Relaxed structures: Fm-3m NaCl(100) on P-3m1 Ho2O2Se(01-11)

4 cells of NaCl(100) on 2 of Ho2O2Se(01-11), with [011] along [2-1-10]; the film is strained by −3.5% and −4.5% in the plane and +1.7% along its normal. The learned potential PET-MAD placed the film on the substrate, for up to three pairs of terminations. DFT then relaxed up to 6 Å on each side of the interface, with the rest of the substrate held and the rest of the film rigid, and the same atoms of each slab alone.

The interface (28 Cl, 28 Ho, 28 Na, 28 O and 14 Se atoms), relaxed in r2SCAN+rVV10:
126
Lattice="3.7897 0 0 0 15.0004 0 0 0 51.84" pbc="T T F"
O 1.893 4.441 6.647
O 3.788 11.941 6.647
Se 1.895 1.098 7.121
Se 0.001 8.598 7.121
Ho 3.788 3.452 7.244
Ho 1.893 10.952 7.244
Ho 1.894 6.398 7.611
Ho 3.789 13.899 7.611
O 0 5.446 8.352
O 1.895 12.946 8.352
O 0.002 2.909 9.442
O 1.896 10.41 9.442
Ho 1.895 1.916 10.178
Ho 0 9.416 10.178
Se 1.895 7.193 10.376
Se 0 14.693 10.376
Ho 0.002 4.932 10.511
Ho 1.897 12.432 10.511
O 1.897 3.935 11.217
O 0.002 11.435 11.217
O 1.895 1.473 12.468
O 0 8.973 12.468
Ho 0 0.49 13.206
Ho 1.895 7.99 13.206
Se 0 5.745 13.33
Se 1.895 13.245 13.33
Ho 1.895 3.499 13.454
Ho 0 10.999 13.454
O 0 2.516 14.191
O 1.895 10.016 14.191
O 0 0.037 15.419
O 1.895 7.537 15.419
Ho 0 6.554 16.157
Ho 1.895 14.054 16.157
Se 1.895 4.308 16.281
Se 0 11.809 16.281
Ho 0 2.063 16.405
Ho 1.895 9.563 16.405
O 1.895 1.079 17.143
O 0 8.58 17.143
O 0 6.101 18.37
O 1.895 13.601 18.37
Ho 1.895 5.118 19.108
Ho 0 12.618 19.108
Se 0 2.872 19.232
Se 1.895 10.373 19.232
Ho 1.895 0.627 19.356
Ho 0 8.127 19.356
O 1.895 7.144 20.094
O 0 14.644 20.094
O 1.928 4.671 21.317
O 3.755 12.171 21.317
Ho 0.033 3.684 22.026
Ho 1.86 11.184 22.026
Se 1.896 1.428 22.177
Se 3.787 8.928 22.177
Ho 1.934 6.689 22.331
Ho 3.749 14.189 22.331
O 0.049 5.701 23.05
O 1.844 13.201 23.049
O 0.077 3.184 24.19
O 1.816 10.684 24.19
Ho 1.931 2.253 24.933
Ho 3.751 9.754 24.933
Se 3.7 -0.001 25.241
Ho 0.138 5.192 25.233
Se 1.982 7.5 25.241
Ho 1.754 12.693 25.232
O 2.052 4.226 25.846
O 3.63 11.726 25.845
Cl 0.975 2.043 27.993
Cl 0.912 9.543 27.994
Na 3.01 0.143 28.09
Na 2.667 7.643 28.091
Na 2.631 3.962 28.154
Cl 0.669 5.785 28.224
Na 3.046 11.462 28.154
Cl 1.218 13.286 28.224
Na 0.946 2.043 30.926
Na 0.937 9.543 30.926
Cl 2.87 0.18 30.956
Cl 2.81 3.909 30.977
Na 0.904 5.796 30.985
Cl 2.803 7.68 30.956
Cl 2.863 11.409 30.977
Na 0.98 13.297 30.985
Na 2.837 0.171 33.788
Cl 0.942 2.046 33.788
Na 2.837 3.921 33.788
Cl 0.942 5.796 33.788
Na 2.837 7.671 33.788
Cl 0.942 9.546 33.788
Na 2.837 11.421 33.788
Cl 0.942 13.296 33.788
Cl 2.837 0.171 36.611
Na 0.942 2.046 36.611
Cl 2.837 3.921 36.611
Na 0.942 5.796 36.611
Cl 2.837 7.671 36.611
Na 0.942 9.546 36.611
Cl 2.837 11.421 36.611
Na 0.942 13.296 36.611
Na 2.837 0.171 39.434
Cl 0.942 2.046 39.434
Na 2.837 3.921 39.434
Cl 0.942 5.796 39.434
Na 2.837 7.671 39.434
Cl 0.942 9.546 39.434
Na 2.837 11.421 39.434
Cl 0.942 13.296 39.434
Cl 2.842 0.172 42.242
Cl 2.842 3.922 42.242
Cl 2.842 7.672 42.242
Cl 2.842 11.422 42.242
Na 0.947 2.048 42.279
Na 0.947 5.798 42.279
Na 0.947 9.548 42.279
Na 0.947 13.298 42.279
Na 2.84 0.171 45.01
Na 2.84 3.921 45.01
Na 2.84 7.671 45.01
Na 2.84 11.421 45.01
Cl 0.946 2.046 45.136
Cl 0.946 5.796 45.136
Cl 0.946 9.546 45.136
Cl 0.946 13.296 45.136

The strained slab of Fm-3m NaCl(100) alone (28 Cl and 28 Na atoms), relaxed in r2SCAN+rVV10:
56
Lattice="3.7897 0 0 0 15.0004 0 0 0 30.24" pbc="T T F"
Cl 0.934 2.045 6.6
Cl 0.933 5.796 6.601
Cl 0.934 9.545 6.601
Cl 0.933 13.294 6.6
Na 2.828 0.17 6.723
Na 2.828 3.923 6.723
Na 2.829 7.672 6.724
Na 2.828 11.419 6.723
Na 0.931 2.047 9.445
Na 0.932 5.798 9.443
Na 0.929 9.547 9.447
Na 0.932 13.297 9.438
Cl 2.825 0.171 9.488
Cl 2.826 3.921 9.488
Cl 2.826 7.671 9.488
Cl 2.827 11.421 9.487
Na 2.826 0.174 12.293
Cl 0.931 2.049 12.293
Na 2.826 3.924 12.293
Cl 0.931 5.799 12.293
Na 2.826 7.674 12.293
Cl 0.931 9.549 12.293
Na 2.826 11.424 12.293
Cl 0.931 13.299 12.293
Cl 2.826 0.174 15.116
Na 0.931 2.049 15.116
Cl 2.826 3.924 15.116
Na 0.931 5.799 15.116
Cl 2.826 7.674 15.116
Na 0.931 9.549 15.116
Cl 2.826 11.424 15.116
Na 0.931 13.299 15.116
Na 2.826 0.174 17.939
Cl 0.931 2.049 17.939
Na 2.826 3.924 17.939
Cl 0.931 5.799 17.939
Na 2.826 7.674 17.939
Cl 0.931 9.549 17.939
Na 2.826 11.424 17.939
Cl 0.931 13.299 17.939
Cl 2.831 0.175 20.746
Cl 2.831 3.925 20.746
Cl 2.831 7.675 20.746
Cl 2.831 11.425 20.746
Na 0.936 2.051 20.784
Na 0.936 5.801 20.784
Na 0.936 9.551 20.784
Na 0.936 13.301 20.784
Na 2.83 0.174 23.515
Na 2.83 3.924 23.515
Na 2.83 7.674 23.515
Na 2.83 11.424 23.515
Cl 0.936 2.049 23.64
Cl 0.936 5.799 23.64
Cl 0.936 9.549 23.64
Cl 0.936 13.299 23.64
